Relaxed structures from a DFT study of an adlayer of iPr-dad on Al/Co-terminated CoAl(110)

They can include metastable forms and reference structures, such as a clean host or a free molecule. Learned potentials proposed many of the starting structures, and made any amorphous part.

A slab (Al56C40Co56H80N10), relaxed in rev-vdW-DF2 with the first 56 atoms held:
242
Lattice="13.9062 0 0 -4.6354 11.472 0 0 0 27.5" pbc="T T F"
Al 0 0 6
Al 6.953 0 6
Co 4.635 0.819 6
Co 11.589 0.819 6
Al 2.318 1.639 6
Al 9.271 1.639 6
Co 0 2.458 6
Co 6.953 2.458 6
Al 4.635 3.278 6
Al 11.589 3.278 6
Co 2.318 4.097 6
Co 9.271 4.097 6
Al 0 4.917 6
Al 6.953 4.917 6
Co -2.318 5.736 6
Co 4.635 5.736 6
Al 2.318 6.555 6
Al 9.271 6.555 6
Co 0 7.375 6
Co 6.953 7.375 6
Al -2.318 8.194 6
Al 4.635 8.194 6
Co 2.318 9.014 6
Co 9.271 9.014 6
Al 0 9.833 6
Al 6.953 9.833 6
Co -2.318 10.653 6
Co 4.635 10.653 6
Al 3.477 0 8.007
Al 10.43 0 8.007
Co 1.159 0.819 8.007
Co 8.112 0.819 8.007
Al 5.794 1.639 8.007
Al 12.747 1.639 8.007
Co 3.477 2.458 8.007
Co 10.43 2.458 8.007
Al 1.159 3.278 8.007
Al 8.112 3.278 8.007
Co -1.159 4.097 8.007
Co 5.794 4.097 8.007
Al 3.477 4.917 8.007
Al 10.43 4.917 8.007
Co 1.159 5.736 8.007
Co 8.112 5.736 8.007
Al -1.159 6.555 8.007
Al 5.794 6.555 8.007
Co 3.477 7.375 8.007
Co 10.43 7.375 8.007
Al 1.159 8.194 8.007
Al 8.112 8.194 8.007
Co -1.159 9.014 8.007
Co 5.794 9.014 8.007
Al -3.477 9.833 8.007
Al 3.477 9.833 8.007
Co 1.159 10.653 8.007
Co 8.112 10.653 8.007
Al 13.876 0.008 9.984
Co 4.618 0.781 10.015
Co 11.554 0.859 10.016
Al 2.314 1.632 10.01
Al 9.271 1.661 10.002
Co -0.006 2.463 10.011
Co 6.994 2.465 9.998
Al 4.654 3.273 9.972
Co 2.325 4.093 9.991
Co -2.27 5.745 10.029
Co 4.678 5.733 10.017
Al 2.334 6.531 10.029
Al 9.255 6.551 9.967
Co 0.005 7.338 10.036
Co 6.932 7.395 10.031
Al -2.27 8.212 10.012
Al 4.621 8.186 9.961
Co 2.296 8.994 10.002
Co 9.246 8.992 9.974
Al 6.943 9.882 9.956
Co -2.315 10.644 10.031
Co 4.623 10.686 9.984
Al 2.294 11.452 9.991
Al 11.6 3.296 10.061
Co 9.258 4.115 10.052
Al 0.005 4.895 10.093
Al 6.981 4.939 10.057
Al -0.029 9.798 10.084
Co 10.459 7.362 11.829
Co 5.748 9.111 11.845
Co 8.162 0.789 11.924
Al 5.819 1.612 11.893
Co 3.517 2.489 11.925
Co 5.765 4.087 11.91
Al -3.589 9.793 11.919
Co 8.061 10.686 11.896
Co 1.079 0.814 11.958
Al 12.692 1.681 12.039
Co 10.38 2.398 11.988
Al 1.218 3.218 12.001
Al 10.535 4.905 12.005
Al 3.485 4.955 11.997
Co 8.259 5.9 12.039
Co 3.549 7.446 11.979
Al 1.228 8.104 11.994
Al 3.462 9.899 11.968
Al 3.407 0.03 12.062
Co 1.175 5.66 12.114
Al 7.982 8.297 12.081
Co 1.11 10.54 12.075
Al 5.794 6.494 12.218
Al -1.055 6.569 12.177
Al 8.11 3.584 12.344
Co -1.333 9.015 12.337
Co -0.984 4.122 12.442
Al 10.447 -0.001 12.477
C 7.2 1.471 13.524
N 6.524 2.795 13.464
H 1.276 1.115 13.583
N 9.263 2.658 13.613
H 3.934 3.112 13.612
N 8.53 7.249 13.636
C 9.862 7.774 13.647
C 4.881 8.766 13.623
H 0.737 9.782 13.573
C 8.614 1.407 13.744
C 11.005 6.91 13.662
N 4.68 7.36 13.681
C 6.215 9.324 13.727
N -1.597 7.483 13.821
N -1.172 10.746 13.865
C 0.242 10.746 14.01
H -3.972 10.78 13.976
H 6.615 0.754 14.091
H 4.405 1.387 14.078
H 2.135 3.481 14.126
C 0.881 5.215 14.085
H 10.886 5.912 14.127
H 4.094 9.374 14.112
N -0.348 4.406 14.233
H 6.938 8.642 14.163
H 9.993 8.738 14.17
N 6.369 10.679 14.196
C 1.219 0.201 14.296
H 2.206 7.665 14.299
C 4.34 2.421 14.415
H 8.997 0.714 14.497
H 11.916 2.603 14.472
H 5.854 5.061 14.6
H 0.78 6.187 14.584
C 5.727 2.916 14.718
H 10.159 4.109 14.732
H 10.921 1.196 14.831
C 1.942 4.378 14.762
H 8.167 4.895 14.846
H 6.892 6.953 14.849
C 9.878 3.059 14.88
H 3.867 5.885 14.878
H 0.662 8.38 14.877
C -2.064 11.37 14.9
C 4.082 6.951 14.984
C 7.979 7.006 14.991
H 0.58 0.648 15.058
H 3.044 0.851 15.135
C 11.106 2.232 15.106
H 2.037 10.649 15.137
C 2.783 7.669 15.233
C 0.985 11.007 15.224
H 3.67 2.532 15.277
C -1.185 7.352 15.257
H 6.161 2.207 15.442
C 5.696 4.281 15.358
H -0.825 6.324 15.358
C 8.437 5.692 15.542
H -0.584 1.864 15.58
C -0.114 8.323 15.635
H 2.92 8.707 15.57
H 8.461 9.075 15.593
C -0.471 4.043 15.714
H 9.521 5.695 15.682
C 6.379 10.545 15.708
H 4.713 4.424 15.815
H -0.546 9.31 15.757
H 6.53 9.473 15.825
H 1.048 2.489 15.902
H 7.929 3.251 15.893
N 2.502 4.261 15.906
H 11.35 4.767 15.873
H 4.187 10.449 15.854
H 8.453 11.185 15.946
H 2.214 7.158 16.011
C 8.33 8.08 16.029
H -2.855 8.458 16.033
C -0.018 2.632 16.1
C 8.946 2.918 16.092
H 6.446 4.383 16.145
H 0.298 4.678 16.142
H 5.453 8.2 16.103
H 11.393 2.253 16.154
C 4.978 7.222 16.208
N 5.211 0.065 16.334
H 10.879 6.715 16.272
C -2.317 7.541 16.254
H -3.224 10.108 16.296
C -2.374 10.8 16.304
H 8.88 1.878 16.42
H 5.749 6.468 16.386
C 5.054 10.799 16.43
C -1.718 4.487 16.51
H 7.987 5.51 16.529
C 7.526 11.146 16.527
H 9.25 7.824 16.558
H 0.342 8.049 16.594
H 9.549 0.384 16.672
H 7.54 8.127 16.792
H -1.521 10.356 16.818
H 1.954 0.198 16.909
H 11.947 0.671 16.919
H 9.346 3.501 16.936
H 7.214 0.17 17.004
H -1.472 5.358 17.128
H 3.33 5.738 17.076
H 4.36 7.285 17.117
H -0.17 2.483 17.184
H 11.843 3.709 17.202
C 2.578 4.946 17.19
H 0.787 6.265 17.167
H -1.896 7.636 17.268
C 6.187 0.117 17.422
H 5.052 10.252 17.389
H 7.71 10.495 17.397
H 6.043 2.277 17.676
H 1.731 9.43 17.693
H 4.107 3.524 17.823
C 1.337 5.593 17.835
C 3.156 3.93 18.188
H 0.639 4.83 18.212
C 5.947 1.36 18.275
H 2.457 3.089 18.319
C 1.464 10.321 18.28
H 4.933 1.337 18.701
H 1.673 6.187 18.701
H 0.439 10.188 18.661
H 6.674 1.413 19.1
H 2.149 10.387 19.14
H 3.325 4.397 19.171

A slab (Al56C40Co56H80N10, net moment 2.3 μB), relaxed in rev-vdW-DF2 with the first 56 atoms held:
242
Lattice="13.9062 0 0 -4.6354 11.472 0 0 0 27.5" pbc="T T F"
Al 0 0 6
Al 6.953 0 6
Co 4.635 0.819 6
Co 11.589 0.819 6
Al 2.318 1.639 6
Al 9.271 1.639 6
Co 0 2.458 6
Co 6.953 2.458 6
Al 4.635 3.278 6
Al 11.589 3.278 6
Co 2.318 4.097 6
Co 9.271 4.097 6
Al 0 4.917 6
Al 6.953 4.917 6
Co -2.318 5.736 6
Co 4.635 5.736 6
Al 2.318 6.555 6
Al 9.271 6.555 6
Co 0 7.375 6
Co 6.953 7.375 6
Al -2.318 8.194 6
Al 4.635 8.194 6
Co 2.318 9.014 6
Co 9.271 9.014 6
Al 0 9.833 6
Al 6.953 9.833 6
Co -2.318 10.653 6
Co 4.635 10.653 6
Al 3.477 0 8.007
Al 10.43 0 8.007
Co 1.159 0.819 8.007
Co 8.112 0.819 8.007
Al 5.794 1.639 8.007
Al 12.747 1.639 8.007
Co 3.477 2.458 8.007
Co 10.43 2.458 8.007
Al 1.159 3.278 8.007
Al 8.112 3.278 8.007
Co -1.159 4.097 8.007
Co 5.794 4.097 8.007
Al 3.477 4.917 8.007
Al 10.43 4.917 8.007
Co 1.159 5.736 8.007
Co 8.112 5.736 8.007
Al -1.159 6.555 8.007
Al 5.794 6.555 8.007
Co 3.477 7.375 8.007
Co 10.43 7.375 8.007
Al 1.159 8.194 8.007
Al 8.112 8.194 8.007
Co -1.159 9.014 8.007
Co 5.794 9.014 8.007
Al -3.477 9.833 8.007
Al 3.477 9.833 8.007
Co 1.159 10.653 8.007
Co 8.112 10.653 8.007
Al 13.878 0.007 9.982
Co 4.617 0.783 10.019
Co 11.553 0.858 10.012
Al 2.315 1.631 10.012
Al 9.27 1.659 10.003
Co -0.005 2.462 10.014
Co 6.994 2.466 9.999
Al 4.655 3.273 9.973
Co 2.327 4.093 9.989
Co -2.271 5.742 10.028
Co 4.678 5.734 10.015
Al 2.332 6.532 10.03
Al 9.255 6.551 9.967
Co 0.005 7.335 10.038
Co 6.932 7.395 10.031
Al -2.272 8.21 9.999
Al 4.621 8.186 9.962
Co 2.296 8.996 10.005
Co 9.246 8.99 9.974
Al 6.942 9.881 9.956
Co -2.315 10.647 10.03
Co 4.621 10.686 9.986
Al 2.293 11.455 9.996
Al 11.602 3.296 10.06
Co 9.259 4.114 10.052
Al 0.006 4.893 10.093
Al 6.983 4.939 10.057
Al -0.025 9.801 10.084
Co 10.469 7.36 11.823
Co 5.747 9.114 11.846
Co 8.165 0.789 11.932
Al 5.823 1.614 11.9
Co 3.52 2.493 11.926
Co 5.769 4.089 11.909
Al -3.583 9.788 11.918
Co 8.063 10.684 11.89
Co 1.076 0.81 11.961
Al 12.688 1.669 12.032
Co 10.382 2.395 11.984
Al 1.227 3.217 11.999
Al 10.532 4.906 12.003
Al 3.489 4.955 11.994
Co 8.261 5.903 12.04
Co 3.545 7.448 11.977
Al 1.222 8.111 11.999
Al 3.455 9.901 11.974
Al 3.397 0.028 12.082
Co 1.181 5.653 12.118
Al 7.981 8.3 12.079
Co 1.098 10.559 12.093
Al 5.795 6.495 12.217
Al -1.049 6.552 12.185
Co -1.287 8.984 12.241
Al 8.118 3.589 12.351
Co -0.981 4.11 12.46
Al 5.813 11.467 12.487
C 7.216 1.478 13.534
N 6.547 2.805 13.467
H 1.221 1.137 13.591
N 9.285 2.664 13.614
H 3.967 3.138 13.619
N 8.546 7.264 13.63
C 9.88 7.789 13.639
C 4.872 8.76 13.619
H 0.669 9.821 13.583
C 11.02 6.92 13.662
N 4.675 7.353 13.677
C 6.204 9.321 13.732
C 8.632 1.415 13.75
N -1.579 7.481 13.825
N -1.188 10.855 13.919
H -3.956 10.788 14.004
C 0.214 10.794 14.049
H 6.635 0.769 14.112
H 4.415 1.418 14.102
H 2.163 3.482 14.138
C 0.888 5.2 14.09
H 10.888 5.922 14.126
H 4.081 9.365 14.106
N -0.34 4.381 14.246
H 6.926 8.638 14.167
H 10.014 8.752 14.163
N 6.352 10.674 14.21
C 1.184 0.238 14.323
H 2.193 7.626 14.295
C 4.367 2.455 14.43
H 9.015 0.725 14.505
H 11.979 2.59 14.481
H 5.878 5.083 14.604
H 0.775 6.17 14.589
C 5.758 2.938 14.726
H 10.216 4.111 14.708
H 10.956 1.193 14.807
C 1.954 4.376 14.774
H 6.914 6.953 14.848
C 9.925 3.065 14.868
H 8.207 4.908 14.854
H 3.877 5.873 14.877
H 0.667 8.419 14.882
C -2.089 11.469 14.942
C 4.081 6.942 14.98
C 8.001 7.02 14.986
H 0.511 0.672 15.064
C 11.148 2.225 15.093
H 2.973 0.975 15.17
C 2.774 7.648 15.225
H 2.023 10.646 15.158
C 0.985 11.038 15.25
H 3.704 2.584 15.294
C -1.166 7.36 15.262
H 6.19 2.228 15.449
C 5.738 4.303 15.365
H -0.797 6.339 15.385
C 8.475 5.713 15.543
H 2.901 8.691 15.548
C -0.11 8.352 15.637
H 8.444 9.102 15.571
C -0.459 4.061 15.742
H 9.56 5.724 15.673
C 6.339 10.536 15.72
H -0.611 1.874 15.846
H 4.764 4.443 15.842
H -0.566 9.33 15.752
H 6.504 9.466 15.838
H 4.151 10.381 15.837
H 1.055 2.489 15.901
H 7.976 3.227 15.889
N 2.515 4.274 15.917
H 11.371 4.807 15.875
H 2.213 7.142 16.012
C 8.34 8.107 16.015
H -2.826 8.484 16.03
H 8.393 11.233 15.993
H 11.415 2.231 16.145
C 9.008 2.946 16.095
H 6.504 4.406 16.137
H 0.293 4.733 16.142
H 5.448 8.202 16.089
C 0.023 2.681 16.202
C 4.976 7.224 16.202
H 10.887 6.742 16.275
C -2.301 7.56 16.256
H -3.18 10.137 16.322
C -2.37 10.875 16.339
N 5.228 0.118 16.355
H 5.751 6.475 16.384
C 4.998 10.773 16.415
H 8.99 1.92 16.474
C -1.719 4.492 16.524
H 8.034 5.532 16.534
H 9.272 7.875 16.534
H 9.458 0.36 16.619
H 0.348 8.092 16.599
C 7.464 11.148 16.565
H 7.558 8.14 16.787
H -1.489 10.47 16.84
H 9.389 3.58 16.909
H 1.913 0.246 16.958
H 7.233 0.21 17.019
H 11.848 0.652 16.988
H 3.347 5.741 17.089
H 4.359 7.293 17.111
H 11.813 3.698 17.18
C 2.585 4.957 17.201
H -1.475 5.34 17.176
H 0.807 6.297 17.174
H -0.001 2.655 17.306
H -1.881 7.653 17.271
C 6.208 0.16 17.44
H 4.996 10.255 17.391
H 7.663 10.477 17.417
H 6.072 2.319 17.703
H 1.741 9.47 17.697
H 4.099 3.523 17.84
C 1.352 5.621 17.843
C 3.152 3.939 18.203
H 0.646 4.869 18.226
C 5.976 1.4 18.3
H 2.446 3.104 18.336
C 1.481 10.358 18.29
H 4.963 1.378 18.73
H 1.695 6.216 18.705
H 0.456 10.228 18.673
H 6.707 1.446 19.121
H 2.168 10.416 19.148
H 3.324 4.408 19.185
